Relaxed structures: Pa-3 PtP2(100) on Fd-3m Ge(100)

1 cell of PtP2(100) on 2 of Ge(100), with [001] along [001]; the film is strained by −1.0% and −1.0% in the plane and +0.5% along its normal. The learned potential PET-MAD placed the film on the substrate, for up to three pairs of terminations. DFT then relaxed up to 6 Å on each side of the interface, with the rest of the substrate held and the rest of the film rigid, and the same atoms of each slab alone.

The strained slab of Pa-3 PtP2(100) alone (32 P and 16 Pt atoms), relaxed in r2SCAN+rVV10:
48
Lattice="4.0008 4.0008 0 -4.0008 4.0008 0 0 0 34.56" pbc="T T F"
P -0.071 0.818 6.61
P 0.851 3.897 6.611
Pt 1.856 1.873 7.366
Pt 1.907 5.824 7.366
P -0.966 3.854 7.813
P -0.114 7.003 7.813
P 0.962 1.799 9.469
P 1.833 4.93 9.468
Pt -0.159 3.814 10.098
Pt -0.154 7.807 10.1
P -2.158 2.695 10.736
P -1.273 5.809 10.737
P -0.164 0.68 12.338
P 0.713 3.807 12.337
Pt -2.163 5.805 12.974
Pt 1.838 5.805 12.974
P -1.038 3.804 13.61
P -0.162 6.929 13.61
P 0.962 1.805 15.207
P 1.839 4.929 15.207
Pt -0.162 3.806 15.844
Pt -0.163 7.806 15.844
P -2.164 2.681 16.481
P -1.287 5.808 16.481
P -0.164 0.68 18.079
P 0.713 3.807 18.078
Pt -2.163 5.805 18.715
Pt 1.838 5.805 18.715
P -1.038 3.804 19.351
P -0.162 6.929 19.352
P 0.962 1.805 20.948
P 1.839 4.929 20.948
Pt -0.162 3.806 21.585
Pt -0.163 7.806 21.585
P -2.164 2.681 22.222
P -1.287 5.808 22.222
P -0.167 0.692 23.82
P 0.723 3.802 23.82
Pt -2.173 5.802 24.437
Pt 1.833 5.797 24.436
P -1.054 3.798 25.061
P -0.171 6.917 25.061
P 0.959 1.809 26.763
P 1.842 4.935 26.762
Pt -0.195 3.831 27.211
Pt -0.144 7.773 27.212
P -2.146 2.779 27.915
P -1.194 5.825 27.91
